Relaxed structures from a DFT study of CuCl adsorbed on Al-terminated θ-CuAl2(001) precovered with 4.1 CH3 per nm²

They can include metastable forms and reference structures, such as a clean host or a free molecule. Learned potentials proposed many of the starting structures, and made any amorphous part.

A slab (Al64C6ClCu25H18), relaxed in rev-vdW-DF2 with the first 48 atoms held:
114
Lattice="12.0884 0 0 0 12.0884 0 0 0 22.5" pbc="T T F"
Al 3.979 0.957 6
Al 10.023 0.957 6
Al 0.957 2.065 6
Al 7.001 2.065 6
Al 5.088 3.979 6
Al 11.132 3.979 6
Al 2.065 5.088 6
Al 8.11 5.088 6
Al 3.979 7.001 6
Al 10.023 7.001 6
Al 0.957 8.11 6
Al 7.001 8.11 6
Al 5.088 10.023 6
Al 11.132 10.023 6
Al 2.065 11.132 6
Al 8.11 11.132 6
Cu 0 0 7.218
Cu 6.044 0 7.218
Cu 3.022 3.022 7.218
Cu 9.066 3.022 7.218
Cu 0 6.044 7.218
Cu 6.044 6.044 7.218
Cu 3.022 9.066 7.218
Cu 9.066 9.066 7.218
Al 2.065 0.957 8.435
Al 8.11 0.957 8.435
Al 5.088 2.065 8.435
Al 11.132 2.065 8.435
Al 0.957 3.979 8.435
Al 7.001 3.979 8.435
Al 3.979 5.088 8.435
Al 10.023 5.088 8.435
Al 2.065 7.001 8.435
Al 8.11 7.001 8.435
Al 5.088 8.11 8.435
Al 11.132 8.11 8.435
Al 0.957 10.023 8.435
Al 7.001 10.023 8.435
Al 3.979 11.132 8.435
Al 10.023 11.132 8.435
Cu 0 0 9.653
Cu 6.044 0 9.653
Cu 3.022 3.022 9.653
Cu 9.066 3.022 9.653
Cu 0 6.044 9.653
Cu 6.044 6.044 9.653
Cu 3.022 9.066 9.653
Cu 9.066 9.066 9.653
Al 8.16 5.135 10.727
Al 3.962 0.939 10.765
Al 9.963 0.907 10.783
Al 0.946 2.103 10.827
Al 5.062 3.999 10.83
Al 0.98 8.073 10.832
Al 6.991 8.128 10.819
Al 5.081 10.036 10.801
Al 11.13 9.989 10.783
Al 2.083 11.131 10.808
Al 7.007 2.057 10.863
Al 11.088 4.024 10.905
Al 2.075 5.122 10.879
Al 3.947 7.005 10.883
Al 10.062 7.033 10.86
Al 8.077 11.079 10.911
Cu 0.058 0.029 12.009
Cu 9.056 3.005 12.111
Cu 5.977 6.069 12.144
Cu 2.974 9.077 12.145
Cu 9.072 9.054 12.146
Cu 3.013 3.036 12.167
Cu 12.045 6.063 12.208
Cu 6.111 12.063 12.153
Al 5.116 2.011 13.046
Al 0.857 3.874 13.047
Al 7.047 3.993 13.03
Al 8.253 6.774 12.979
Al 5.244 8.346 13.012
Al 11.054 2.01 13.129
Al 0.706 9.955 13.053
Al 9.902 11.241 13.101
Al 3.904 11.259 13.062
Al 2.033 1.027 13.411
Al 7.985 1.158 13.549
Al 1.603 7.424 13.493
Al 4.431 4.616 13.561
Al 10.142 4.839 13.594
Al 10.822 7.941 13.6
Al 7.189 10.168 13.56
Cu 11.854 11.996 14.378
C 2.033 7.274 15.423
C 7.744 1.546 15.501
C 4.221 4.74 15.531
C 7.39 10.195 15.547
C 10.331 4.49 15.556
H 3.116 7.283 15.607
C 10.539 7.981 15.579
Cl 1.377 0.945 15.668
H 7.756 2.625 15.718
H 10.304 3.416 15.798
H 6.8 1.131 15.886
H 3.172 4.684 15.852
H 11.277 4.898 15.944
H 4.664 5.659 15.942
H 1.604 6.377 15.894
H 9.546 7.613 15.878
H 1.601 8.16 15.914
H 10.628 9.03 15.907
H 7.437 9.148 15.889
H 8.281 10.717 15.921
H 4.754 3.881 15.967
H 6.499 10.658 16.003
H 8.57 1.081 16.065
H 9.506 4.982 16.097
H 11.297 7.391 16.114

A slab (Al64C6ClCu25H18), relaxed in rev-vdW-DF2 with the first 48 atoms held:
114
Lattice="12.0884 0 0 0 12.0884 0 0 0 22.5" pbc="T T F"
Al 3.979 0.957 6
Al 10.023 0.957 6
Al 0.957 2.065 6
Al 7.001 2.065 6
Al 5.088 3.979 6
Al 11.132 3.979 6
Al 2.065 5.088 6
Al 8.11 5.088 6
Al 3.979 7.001 6
Al 10.023 7.001 6
Al 0.957 8.11 6
Al 7.001 8.11 6
Al 5.088 10.023 6
Al 11.132 10.023 6
Al 2.065 11.132 6
Al 8.11 11.132 6
Cu 0 0 7.218
Cu 6.044 0 7.218
Cu 3.022 3.022 7.218
Cu 9.066 3.022 7.218
Cu 0 6.044 7.218
Cu 6.044 6.044 7.218
Cu 3.022 9.066 7.218
Cu 9.066 9.066 7.218
Al 2.065 0.957 8.435
Al 8.11 0.957 8.435
Al 5.088 2.065 8.435
Al 11.132 2.065 8.435
Al 0.957 3.979 8.435
Al 7.001 3.979 8.435
Al 3.979 5.088 8.435
Al 10.023 5.088 8.435
Al 2.065 7.001 8.435
Al 8.11 7.001 8.435
Al 5.088 8.11 8.435
Al 11.132 8.11 8.435
Al 0.957 10.023 8.435
Al 7.001 10.023 8.435
Al 3.979 11.132 8.435
Al 10.023 11.132 8.435
Cu 0 0 9.653
Cu 6.044 0 9.653
Cu 3.022 3.022 9.653
Cu 9.066 3.022 9.653
Cu 0 6.044 9.653
Cu 6.044 6.044 9.653
Cu 3.022 9.066 9.653
Cu 9.066 9.066 9.653
Al 4.014 0.995 10.844
Al 10.024 0.974 10.832
Al 0.932 2.107 10.817
Al 6.966 2.107 10.827
Al 5.103 3.962 10.847
Al 11.156 3.956 10.833
Al 2.032 5.05 10.834
Al 8.113 5.081 10.826
Al 3.957 6.974 10.811
Al 0.938 8.089 10.837
Al 6.966 8.141 10.77
Al 5.094 10.034 10.807
Al 11.166 9.992 10.762
Al 2.077 11.151 10.823
Al 10.063 7.034 10.903
Al 8.091 11.116 10.88
Cu 2.976 9.019 12.03
Cu 12.073 0.049 12.123
Cu 3.025 3.026 12.132
Cu 6.051 6.035 12.133
Cu 9.053 9.075 12.118
Cu 9.062 3.023 12.15
Cu 0.03 6.066 12.192
Cu 6.028 12.083 12.152
Al 2.08 0.865 13.011
Al 8.125 0.874 13.003
Al 3.919 5.246 13.001
Al 10.015 5.161 13.017
Al 8.109 7.057 13.05
Al 5.227 8.283 13.072
Al 0.794 9.909 13.06
Al 10.052 11.06 13.075
Al 4.002 11.079 13.185
Al 1.999 7.099 13.383
Al 10.688 1.619 13.539
Al 4.689 1.676 13.485
Al 1.384 4.379 13.495
Al 7.431 4.427 13.524
Al 7.177 10.183 13.544
Al 10.942 8.021 13.562
Cu 3.168 9.19 14.409
C 4.828 1.946 15.447
C 1.246 4.035 15.447
C 10.777 1.879 15.507
C 7.297 4.194 15.493
C 10.598 7.756 15.518
C 7.388 10.389 15.521
H 1.246 2.964 15.689
H 4.739 3.002 15.736
Cl 2.125 7.628 15.691
H 10.768 2.939 15.798
H 7.388 3.145 15.807
H 9.525 7.769 15.766
H 8.303 10.915 15.833
H 3.989 1.399 15.906
H 9.882 1.404 15.939
H 5.763 1.545 15.863
H 0.355 4.497 15.897
H 2.133 4.491 15.914
H 6.361 4.601 15.903
H 8.135 4.753 15.94
H 11.024 6.807 15.88
H 6.519 10.941 15.919
H 11.663 1.403 15.954
H 7.391 9.392 15.991
H 11.087 8.572 16.075

A slab (Al64C6ClCu25H18), relaxed in rev-vdW-DF2 with the first 48 atoms held:
114
Lattice="12.0884 0 0 0 12.0884 0 0 0 22.5" pbc="T T F"
Al 3.979 0.957 6
Al 10.023 0.957 6
Al 0.957 2.065 6
Al 7.001 2.065 6
Al 5.088 3.979 6
Al 11.132 3.979 6
Al 2.065 5.088 6
Al 8.11 5.088 6
Al 3.979 7.001 6
Al 10.023 7.001 6
Al 0.957 8.11 6
Al 7.001 8.11 6
Al 5.088 10.023 6
Al 11.132 10.023 6
Al 2.065 11.132 6
Al 8.11 11.132 6
Cu 0 0 7.218
Cu 6.044 0 7.218
Cu 3.022 3.022 7.218
Cu 9.066 3.022 7.218
Cu 0 6.044 7.218
Cu 6.044 6.044 7.218
Cu 3.022 9.066 7.218
Cu 9.066 9.066 7.218
Al 2.065 0.957 8.435
Al 8.11 0.957 8.435
Al 5.088 2.065 8.435
Al 11.132 2.065 8.435
Al 0.957 3.979 8.435
Al 7.001 3.979 8.435
Al 3.979 5.088 8.435
Al 10.023 5.088 8.435
Al 2.065 7.001 8.435
Al 8.11 7.001 8.435
Al 5.088 8.11 8.435
Al 11.132 8.11 8.435
Al 0.957 10.023 8.435
Al 7.001 10.023 8.435
Al 3.979 11.132 8.435
Al 10.023 11.132 8.435
Cu 0 0 9.653
Cu 6.044 0 9.653
Cu 3.022 3.022 9.653
Cu 9.066 3.022 9.653
Cu 0 6.044 9.653
Cu 6.044 6.044 9.653
Cu 3.022 9.066 9.653
Cu 9.066 9.066 9.653
Al 11.196 9.947 10.561
Al 3.945 0.919 10.746
Al 9.953 0.909 10.685
Al 8.167 5.134 10.71
Al 0.945 2.056 10.85
Al 5.068 3.975 10.811
Al 10.072 7.03 10.845
Al 7.041 8.118 10.79
Al 5.134 10.017 10.773
Al 2.068 11.109 10.811
Al 7.009 2.054 10.871
Al 11.107 4.019 10.881
Al 2.077 5.106 10.868
Al 3.962 6.972 10.874
Al 1.056 8.027 10.912
Al 8.059 11.046 10.854
Cu 2.999 2.976 12.131
Cu 9.038 3.045 12.112
Cu 5.985 6.049 12.124
Cu 3.141 9.02 12.113
Cu 6.137 0.002 12.167
Cu 9.212 9.073 12.247
Cu 12.06 12.039 12.153
Cu 12.082 6.087 12.282
Al 5.077 2.023 13.049
Al 11.092 2.032 13.02
Al 0.896 3.874 13.046
Al 6.988 3.986 13.013
Al 8.203 6.743 12.954
Al 5.378 8.323 12.991
Al 9.655 11.589 12.951
Al 11.61 9.72 13.088
Al 4.049 11.24 13.079
Cu 1.735 10.662 13.306
Al 1.961 1.082 13.509
Al 4.326 4.663 13.469
Al 10.21 4.692 13.624
Al 1.443 7.926 13.646
Al 7.213 10.205 13.602
Al 7.852 1.326 13.68
Al 10.569 7.455 13.919
C 4.037 4.929 15.407
C 1.878 7.583 15.547
Cl 1.751 1.612 15.624
C 7.599 1.659 15.635
C 10.265 4.306 15.589
C 7.464 10.251 15.582
H 2.977 4.884 15.691
H 2.963 7.64 15.716
H 10.23 3.222 15.782
H 4.46 5.879 15.764
H 7.526 2.731 15.876
H 4.552 4.104 15.926
H 1.518 6.615 15.92
C 10.42 7.678 15.897
H 7.566 9.208 15.924
H 8.342 10.812 15.93
H 6.684 1.168 16
H 11.185 4.696 16.05
H 9.405 4.77 16.097
H 1.402 8.379 16.142
H 6.569 10.676 16.064
H 8.451 1.244 16.197
H 10.506 8.745 16.157
H 9.447 7.314 16.26
H 11.21 7.131 16.43

A slab (Al64C6ClCu25H18), relaxed in rev-vdW-DF2 with the first 48 atoms held:
114
Lattice="12.0884 0 0 0 12.0884 0 0 0 22.5" pbc="T T F"
Al 3.979 0.957 6
Al 10.023 0.957 6
Al 0.957 2.065 6
Al 7.001 2.065 6
Al 5.088 3.979 6
Al 11.132 3.979 6
Al 2.065 5.088 6
Al 8.11 5.088 6
Al 3.979 7.001 6
Al 10.023 7.001 6
Al 0.957 8.11 6
Al 7.001 8.11 6
Al 5.088 10.023 6
Al 11.132 10.023 6
Al 2.065 11.132 6
Al 8.11 11.132 6
Cu 0 0 7.218
Cu 6.044 0 7.218
Cu 3.022 3.022 7.218
Cu 9.066 3.022 7.218
Cu 0 6.044 7.218
Cu 6.044 6.044 7.218
Cu 3.022 9.066 7.218
Cu 9.066 9.066 7.218
Al 2.065 0.957 8.435
Al 8.11 0.957 8.435
Al 5.088 2.065 8.435
Al 11.132 2.065 8.435
Al 0.957 3.979 8.435
Al 7.001 3.979 8.435
Al 3.979 5.088 8.435
Al 10.023 5.088 8.435
Al 2.065 7.001 8.435
Al 8.11 7.001 8.435
Al 5.088 8.11 8.435
Al 11.132 8.11 8.435
Al 0.957 10.023 8.435
Al 7.001 10.023 8.435
Al 3.979 11.132 8.435
Al 10.023 11.132 8.435
Cu 0 0 9.653
Cu 6.044 0 9.653
Cu 3.022 3.022 9.653
Cu 9.066 3.022 9.653
Cu 0 6.044 9.653
Cu 6.044 6.044 9.653
Cu 3.022 9.066 9.653
Cu 9.066 9.066 9.653
Al 4.03 1.003 10.841
Al 10.022 0.976 10.812
Al 0.931 2.102 10.829
Al 11.154 3.944 10.842
Al 5.117 3.956 10.836
Al 2.053 5.048 10.827
Al 8.087 5.058 10.838
Al 3.972 6.971 10.807
Al 10.008 6.993 10.804
Al 0.928 8.126 10.813
Al 6.988 8.138 10.791
Al 5.117 10.029 10.809
Al 8.103 11.129 10.841
Al 2.096 11.169 10.789
Al 6.984 2.085 10.855
Al 11.12 10.065 10.884
Cu 3.011 9.008 12.016
Cu 3.043 3.024 12.13
Cu 9.048 3.038 12.138
Cu 6.08 6.046 12.137
Cu 6.043 12.087 12.148
Cu 12.038 0.04 12.156
Cu 0.067 6.013 12.167
Cu 9.075 9.157 12.154
Al 8.234 0.771 12.973
Al 2.078 0.868 13.006
Al 3.95 5.247 12.995
Al 10.029 5.206 13.02
Al 11.222 8.175 13.035
Al 8.144 7.114 13.092
Al 5.243 8.265 13.083
Al 1.017 10.062 13.142
Al 4.003 11.082 13.175
Al 2.021 7.096 13.371
Al 4.694 1.669 13.485
Al 10.716 1.692 13.479
Al 1.434 4.373 13.515
Al 7.444 4.451 13.531
Al 7.177 10.214 13.549
Al 10.208 10.939 13.597
Cu 3.191 9.189 14.409
C 4.836 1.923 15.449
C 10.789 2.084 15.427
C 1.37 4.045 15.474
C 7.323 4.16 15.491
C 7.166 10.457 15.536
C 10.588 10.632 15.543
H 10.877 3.159 15.638
H 1.302 2.977 15.722
H 4.802 2.98 15.746
Cl 2.092 7.636 15.674
H 7.345 3.097 15.764
H 10.333 9.604 15.848
H 11.652 10.795 15.778
H 3.967 1.417 15.899
H 5.746 1.467 15.865
H 11.606 1.559 15.943
H 9.835 1.737 15.856
H 2.312 4.434 15.892
H 6.423 4.617 15.928
H 8.204 4.642 15.944
H 6.112 10.508 15.854
H 7.676 11.368 15.884
H 0.541 4.574 15.967
H 7.629 9.593 16.038
H 9.996 11.325 16.16

A slab (Al64C6ClCu25H18), relaxed in rev-vdW-DF2 with the first 48 atoms held:
114
Lattice="12.0884 0 0 0 12.0884 0 0 0 22.5" pbc="T T F"
Al 3.979 0.957 6
Al 10.023 0.957 6
Al 0.957 2.065 6
Al 7.001 2.065 6
Al 5.088 3.979 6
Al 11.132 3.979 6
Al 2.065 5.088 6
Al 8.11 5.088 6
Al 3.979 7.001 6
Al 10.023 7.001 6
Al 0.957 8.11 6
Al 7.001 8.11 6
Al 5.088 10.023 6
Al 11.132 10.023 6
Al 2.065 11.132 6
Al 8.11 11.132 6
Cu 0 0 7.218
Cu 6.044 0 7.218
Cu 3.022 3.022 7.218
Cu 9.066 3.022 7.218
Cu 0 6.044 7.218
Cu 6.044 6.044 7.218
Cu 3.022 9.066 7.218
Cu 9.066 9.066 7.218
Al 2.065 0.957 8.435
Al 8.11 0.957 8.435
Al 5.088 2.065 8.435
Al 11.132 2.065 8.435
Al 0.957 3.979 8.435
Al 7.001 3.979 8.435
Al 3.979 5.088 8.435
Al 10.023 5.088 8.435
Al 2.065 7.001 8.435
Al 8.11 7.001 8.435
Al 5.088 8.11 8.435
Al 11.132 8.11 8.435
Al 0.957 10.023 8.435
Al 7.001 10.023 8.435
Al 3.979 11.132 8.435
Al 10.023 11.132 8.435
Cu 0 0 9.653
Cu 6.044 0 9.653
Cu 3.022 3.022 9.653
Cu 9.066 3.022 9.653
Cu 0 6.044 9.653
Cu 6.044 6.044 9.653
Cu 3.022 9.066 9.653
Cu 9.066 9.066 9.653
Al 2.058 5.052 10.695
Al 3.979 6.974 10.676
Al 9.982 6.971 10.729
Al 0.992 2.055 10.837
Al 7.021 2.053 10.804
Al 5.113 3.961 10.754
Al 11.153 3.961 10.81
Al 8.13 5.05 10.827
Al 0.916 8.159 10.798
Al 2.089 11.163 10.834
Al 8.144 11.192 10.752
Al 3.947 0.942 10.872
Al 10.05 1.004 10.874
Al 6.981 8.101 10.877
Al 5.018 10.027 10.857
Al 11.049 10.117 10.916
Cu 3.03 3.036 12.136
Cu 9.06 3.04 12.137
Cu 9.001 9.107 12.107
Cu 12.046 0.107 12.194
Cu 6.235 6.009 12.158
Cu 0.105 6.136 12.178
Cu 2.925 8.995 12.211
Cu 5.949 12.073 12.166
Cu 2.727 6.298 12.679
Al 8.225 0.774 13.011
Al 5.298 2.225 13.005
Al 0.799 3.966 13.027
Al 9.925 5.294 12.993
Al 6.937 9.95 13.02
Al 0.821 10.093 13.005
Al 4.988 7.905 13.095
Al 10.956 8.108 13.058
Al 4.454 4.749 13.39
Al 1.607 1.442 13.514
Al 10.861 2.009 13.569
Al 7.289 4.148 13.602
Al 8.032 7.229 13.592
Al 4.376 10.563 13.587
Al 10.096 10.979 13.579
Al 1.34 7.702 13.994
C 2.041 1.254 15.438
C 10.574 2.01 15.547
C 7.764 7.619 15.537
C 10.385 10.56 15.516
H 3.124 1.262 15.622
C 7.522 4.131 15.585
C 4.173 10.757 15.55
H 10.358 9.483 15.742
H 9.552 1.726 15.837
H 7.829 8.694 15.763
H 1.619 0.345 15.891
H 10.761 3.032 15.919
H 7.413 3.091 15.934
H 8.499 4.503 15.927
H 6.789 7.256 15.899
H 3.128 10.706 15.884
H 11.351 10.948 15.876
H 4.621 11.689 15.924
H 1.607 2.126 15.952
H 4.712 9.912 16.009
H 11.275 1.335 16.059
H 6.737 4.729 16.073
H 8.547 7.107 16.121
Cl 1.428 7.636 16.137
H 9.59 11.049 16.104

A slab (Al64C6Cu24H18), relaxed in rev-vdW-DF2 with the first 48 atoms held:
112
Lattice="12.0884 0 0 0 12.0884 0 0 0 22.5" pbc="T T F"
Al 3.979 0.957 6
Al 10.023 0.957 6
Al 0.957 2.065 6
Al 7.001 2.065 6
Al 5.088 3.979 6
Al 11.132 3.979 6
Al 2.065 5.088 6
Al 8.11 5.088 6
Al 3.979 7.001 6
Al 10.023 7.001 6
Al 0.957 8.11 6
Al 7.001 8.11 6
Al 5.088 10.023 6
Al 11.132 10.023 6
Al 2.065 11.132 6
Al 8.11 11.132 6
Cu 0 0 7.218
Cu 6.044 0 7.218
Cu 3.022 3.022 7.218
Cu 9.066 3.022 7.218
Cu 0 6.044 7.218
Cu 6.044 6.044 7.218
Cu 3.022 9.066 7.218
Cu 9.066 9.066 7.218
Al 2.065 0.957 8.435
Al 8.11 0.957 8.435
Al 5.088 2.065 8.435
Al 11.132 2.065 8.435
Al 0.957 3.979 8.435
Al 7.001 3.979 8.435
Al 3.979 5.088 8.435
Al 10.023 5.088 8.435
Al 2.065 7.001 8.435
Al 8.11 7.001 8.435
Al 5.088 8.11 8.435
Al 11.132 8.11 8.435
Al 0.957 10.023 8.435
Al 7.001 10.023 8.435
Al 3.979 11.132 8.435
Al 10.023 11.132 8.435
Cu 0 0 9.653
Cu 6.044 0 9.653
Cu 3.022 3.022 9.653
Cu 9.066 3.022 9.653
Cu 0 6.044 9.653
Cu 6.044 6.044 9.653
Cu 3.022 9.066 9.653
Cu 9.066 9.066 9.653
Al 10.024 0.97 10.83
Al 0.936 2.094 10.829
Al 6.972 2.104 10.817
Al 5.108 3.95 10.83
Al 11.16 3.94 10.817
Al 8.108 5.074 10.83
Al 3.966 6.981 10.831
Al 0.927 8.116 10.763
Al 6.985 8.131 10.763
Al 5.117 10.016 10.763
Al 11.148 10.001 10.764
Al 2.078 11.151 10.831
Al 4.012 1 10.857
Al 2.032 5.044 10.857
Al 10.049 7.024 10.894
Al 8.083 11.108 10.894
Cu 6.033 0.005 12.149
Cu 12.069 0.022 12.129
Cu 9.066 3.022 12.144
Cu 0.011 6.039 12.149
Cu 6.063 6.022 12.129
Cu 3.022 9.066 12.092
Cu 9.066 9.066 12.134
Cu 3.022 3.022 12.165
Al 2.064 0.849 13.032
Al 8.116 0.892 13.006
Al 3.98 5.195 13.032
Al 10.016 5.152 13.006
Al 5.276 8.316 13
Al 0.768 9.817 13
Al 2.079 7.074 13.087
Al 8.107 7.054 13.065
Al 3.965 11.059 13.087
Al 10.026 11.079 13.065
Al 4.653 1.611 13.533
Al 10.694 1.622 13.526
Al 1.391 4.433 13.533
Al 7.438 4.422 13.525
Al 10.957 7.952 13.567
Al 7.175 10.18 13.567
C 4.808 1.894 15.493
C 10.816 1.907 15.49
C 1.236 4.149 15.493
C 7.317 4.137 15.49
C 10.73 7.718 15.541
C 7.401 10.414 15.541
H 4.794 2.957 15.771
H 10.796 2.969 15.769
H 1.251 3.087 15.771
H 7.335 3.075 15.769
H 9.95 7 15.837
H 8.18 11.133 15.838
H 5.715 1.435 15.913
H 9.935 1.424 15.943
H 11.716 1.448 15.926
H 0.328 4.607 15.912
H 6.417 4.596 15.926
H 8.198 4.619 15.943
H 3.935 1.412 15.961
H 2.108 4.633 15.961
H 11.686 7.382 15.975
H 10.483 8.694 15.992
H 7.649 9.438 15.992
H 6.444 10.748 15.975
